Relaxed structures: Ba3Rh4Sn4

In Ba3Rh4Sn4, one Sn atom in 12 was replaced by Al or Ga. All runs used one cell of 33 atoms, in which the atoms and the lattice relaxed.

Ba3Rh4Sn4 (I-42m), relaxed in r2SCAN:
{"group": "I-42m", "cell": {"a": 8.263, "c": 8.258}, "sites": [["Ba", "2b", 0, 0, 0.5], ["Ba", "4c", 0, 0.5, 0], ["Rh", "8i", 0.1236, 0.1236, 0.1238], ["Sn", "8i", 0.1908, 0.1908, 0.8093]]}

Ba3Rh4Sn4 (I-42m), relaxed in PBEsol:
{"group": "I-42m", "cell": {"a": 8.175, "c": 8.172}, "sites": [["Ba", "2b", 0, 0, 0.5], ["Ba", "4c", 0, 0.5, 0], ["Rh", "8i", 0.1225, 0.1225, 0.8773], ["Sn", "8i", 0.1925, 0.1925, 0.1925]]}

Ba3Rh4Sn4 (I-42m), relaxed in r2SCAN+D3(BJ):
{"group": "I-42m", "cell": {"a": 8.218, "c": 8.214}, "sites": [["Ba", "2b", 0, 0, 0.5], ["Ba", "4c", 0, 0.5, 0], ["Rh", "8i", 0.1238, 0.1238, 0.8761], ["Sn", "8i", 0.1913, 0.1913, 0.1912]]}

Al substituting for Sn in Ba3Rh4Sn4 (I-42m), 1 in 12, relaxed in r2SCAN:
33
Lattice="-0.0304 0.0297 -8.2384 0.0304 8.2384 -0.0297 12.3559 4.1796 -4.0884" pbc="T T T"
Rh 11.222 5.306 -11.23
Sn 10.776 10.905 -10.765
Al 9.742 6.785 -9.751
Sn 6.683 9.847 -9.841
Rh 7.257 7.255 -9.281
Rh 9.279 9.273 -9.278
Ba 8.283 4.18 -8.295
Ba 12.323 8.263 -8.273
Ba 4.114 4.164 -8.237
Ba 4.124 8.299 -8.237
Rh 9.279 7.258 -7.263
Rh 1.009 7.269 -7.219
Rh 7.236 9.294 -7.242
Sn 6.683 6.695 -6.689
Sn 9.822 9.864 -6.672
Sn 1.501 1.624 -6.644
Sn 5.677 2.572 -5.696
Sn 2.532 5.731 -5.684
Sn 10.776 5.771 -5.631
Rh 5.141 5.172 -5.151
Rh 3.091 3.131 -5.137
Rh 11.349 11.41 -5.127
Ba 8.233 4.126 -4.142
Ba 8.313 8.212 -4.117
Ba 0.015 8.25 -4.12
Ba 4.144 8.27 -4.134
Rh 5.141 3.117 -3.096
Rh 3.113 5.17 -3.099
Sn 5.714 5.713 -2.555
Sn 2.532 2.584 -2.537
Sn 1.598 6.696 -1.572
Rh 1.009 1.049 -0.999
Ba 0.015 4.148 -0.018

Al substituting for Sn in Ba3Rh4Sn4 (I-42m), 1 in 12, relaxed in PBEsol:
33
Lattice="-0.0289 0.0281 -8.1498 0.0289 8.1498 -0.0281 12.2253 4.1324 -4.0456" pbc="T T T"
Ba 12.208 8.263 -12.207
Rh 11.122 5.228 -11.128
Sn 10.645 10.768 -10.632
Sn 6.597 9.757 -9.75
Al 9.663 6.685 -9.671
Rh 7.189 7.184 -9.172
Rh 9.172 9.162 -9.17
Ba 8.196 4.136 -8.202
Ba 4.08 8.206 -8.15
Ba 12.191 8.17 -8.186
Ba 4.068 4.116 -8.148
Ba 12.208 4.149 -8.093
Rh 0.985 7.202 -7.151
Rh 9.172 7.186 -7.194
Rh 7.174 9.179 -7.177
Sn 1.506 1.62 -6.558
Sn 6.597 6.606 -6.599
Sn 9.735 9.772 -6.584
Sn 5.638 2.528 -5.65
Sn 2.488 5.683 -5.639
Sn 10.645 5.724 -5.588
Rh 3.072 3.106 -5.072
Rh 5.075 5.105 -5.085
Rh 11.235 11.297 -5.059
Ba 8.147 4.087 -4.091
Ba 8.225 8.125 -4.07
Ba 4.097 8.18 -4.09
Rh 5.075 3.093 -3.073
Rh 3.089 5.101 -3.077
Sn 2.488 2.539 -2.495
Sn 5.666 5.667 -2.511
Sn 1.592 6.608 -1.57
Rh 0.985 1.027 -0.976

Al substituting for Sn in Ba3Rh4Sn4 (I-42m), 1 in 12, relaxed in r2SCAN+D3(BJ):
33
Lattice="-0.0305 0.0297 -8.1923 0.0305 8.1923 -0.0297 12.2875 4.1568 -4.0652" pbc="T T T"
Rh 11.159 5.278 -11.166
Sn 10.711 10.84 -10.699
Sn 6.641 9.798 -9.791
Al 9.695 6.74 -9.704
Rh 7.217 7.214 -9.23
Rh 9.228 9.221 -9.227
Ba 4.09 4.14 -8.19
Ba 8.237 4.158 -8.246
Ba 12.255 8.217 -8.227
Ba 4.101 8.251 -8.193
Rh 1.003 7.229 -7.179
Rh 9.228 7.216 -7.223
Rh 7.198 9.241 -7.203
Sn 1.498 1.62 -6.602
Sn 6.641 6.653 -6.646
Sn 9.774 9.815 -6.629
Sn 5.653 2.553 -5.668
Sn 2.513 5.704 -5.658
Sn 10.711 5.745 -5.604
Rh 3.075 3.113 -5.109
Rh 5.113 5.144 -5.122
Rh 11.284 11.346 -5.097
Ba -0.016 0.014 -4.067
Ba 8.187 4.107 -4.115
Ba 4.12 8.224 -4.112
Ba 8.268 8.168 -4.094
Rh 5.113 3.1 -3.078
Rh 3.096 5.14 -3.082
Sn 2.513 2.564 -2.518
Sn 5.686 5.688 -2.534
Sn 1.592 6.653 -1.569
Rh 1.003 1.043 -0.993
Ba 0.015 4.125 -0.016

Ga substituting for Sn in Ba3Rh4Sn4 (I-42m), 1 in 12, relaxed in r2SCAN:
33
Lattice="-0.0206 0.0194 -8.237 0.0206 8.237 -0.0194 12.3522 4.1591 -4.0973" pbc="T T T"
Rh 11.243 5.259 -11.254
Sn 10.773 10.864 -10.767
Ga 9.763 6.748 -9.765
Sn 6.68 9.843 -9.824
Rh 7.248 7.246 -9.267
Rh 9.267 9.26 -9.263
Ba 8.305 4.197 -8.313
Ba 12.293 8.219 -8.294
Ba 4.118 4.148 -8.235
Ba 4.124 8.273 -8.24
Rh 9.267 7.25 -7.253
Rh 1.008 7.253 -7.216
Rh 7.228 9.284 -7.229
Sn 1.521 1.605 -6.652
Sn 6.68 6.689 -6.67
Sn 9.806 9.851 -6.661
Sn 5.678 2.562 -5.695
Sn 2.526 5.714 -5.681
Sn 10.773 5.746 -5.649
Rh 3.091 3.119 -5.137
Rh 5.136 5.161 -5.146
Rh 11.338 11.387 -5.125
Ba 8.229 4.113 -4.143
Ba 0.014 8.239 -4.118
Ba 8.326 8.181 -4.079
Ba 4.138 8.259 -4.127
Rh 5.136 3.111 -3.095
Rh 3.104 5.16 -3.097
Sn 2.526 2.575 -2.542
Sn 5.706 5.707 -2.55
Sn 1.588 6.685 -1.571
Rh 1.008 1.04 -1.003
Ba 0.014 4.139 -0.017

Ga substituting for Sn in Ba3Rh4Sn4 (I-42m), 1 in 12, relaxed in PBEsol:
33
Lattice="-0.0196 0.0193 -8.1492 0.0196 8.1492 -0.0193 12.2222 4.1136 -4.0549" pbc="T T T"
Rh 11.139 5.19 -11.148
Sn 10.644 10.731 -10.638
Ga 9.682 6.652 -9.685
Sn 6.596 9.754 -9.736
Rh 7.184 7.175 -9.162
Rh 9.163 9.149 -9.159
Ba 8.218 4.151 -8.221
Ba 12.163 8.13 -8.207
Ba 4.082 8.184 -8.153
Ba 4.072 4.102 -8.146
Rh 9.163 7.178 -7.188
Rh 7.166 9.17 -7.167
Rh 0.984 7.188 -7.149
Sn 1.525 1.603 -6.566
Sn 6.596 6.601 -6.583
Sn 9.72 9.761 -6.576
Sn 5.639 2.519 -5.649
Sn 2.482 5.668 -5.636
Sn 10.644 5.699 -5.606
Rh 3.071 3.096 -5.073
Rh 5.071 5.097 -5.081
Rh 11.224 11.277 -5.06
Ba 8.143 4.078 -4.091
Ba 0.009 8.156 -4.075
Ba 4.091 8.172 -4.085
Ba 8.238 8.097 -4.037
Rh 5.071 3.087 -3.072
Rh 3.081 5.094 -3.075
Sn 2.482 2.532 -2.5
Sn 5.657 5.662 -2.506
Sn 1.581 6.598 -1.57
Rh 0.984 1.019 -0.981
Ba 0.009 4.093 -0.012

Ga substituting for Sn in Ba3Rh4Sn4 (I-42m), 1 in 12, relaxed in r2SCAN+D3(BJ):
33
Lattice="-0.0202 0.0193 -8.1911 0.0202 8.1911 -0.0193 12.284 4.1355 -4.0749" pbc="T T T"
Rh 11.18 5.23 -11.19
Sn 10.708 10.798 -10.702
Sn 6.639 9.793 -9.774
Ga 9.717 6.702 -9.719
Rh 7.209 7.204 -9.216
Rh 9.218 9.207 -9.214
Ba 8.26 4.173 -8.265
Ba 4.094 4.124 -8.188
Ba 4.102 8.225 -8.196
Ba 12.226 8.173 -8.248
Rh 1.001 7.213 -7.176
Rh 9.218 7.207 -7.214
Rh 7.19 9.231 -7.19
Sn 1.519 1.6 -6.61
Sn 6.639 6.647 -6.627
Sn 9.758 9.801 -6.62
Sn 5.654 2.543 -5.668
Sn 2.507 5.687 -5.654
Sn 10.708 5.719 -5.623
Rh 3.075 3.101 -5.109
Rh 5.108 5.133 -5.117
Rh 11.273 11.324 -5.097
Ba 8.184 4.094 -4.116
Ba 8.28 8.136 -4.057
Ba 0.012 8.196 -4.096
Ba 4.114 8.213 -4.106
Rh 5.108 3.093 -3.077
Rh 3.087 5.13 -3.08
Sn 2.507 2.556 -2.523
Sn 5.678 5.681 -2.529
Sn 1.581 6.642 -1.568
Rh 1.001 1.034 -0.998
Ba 0.012 4.115 -0.015
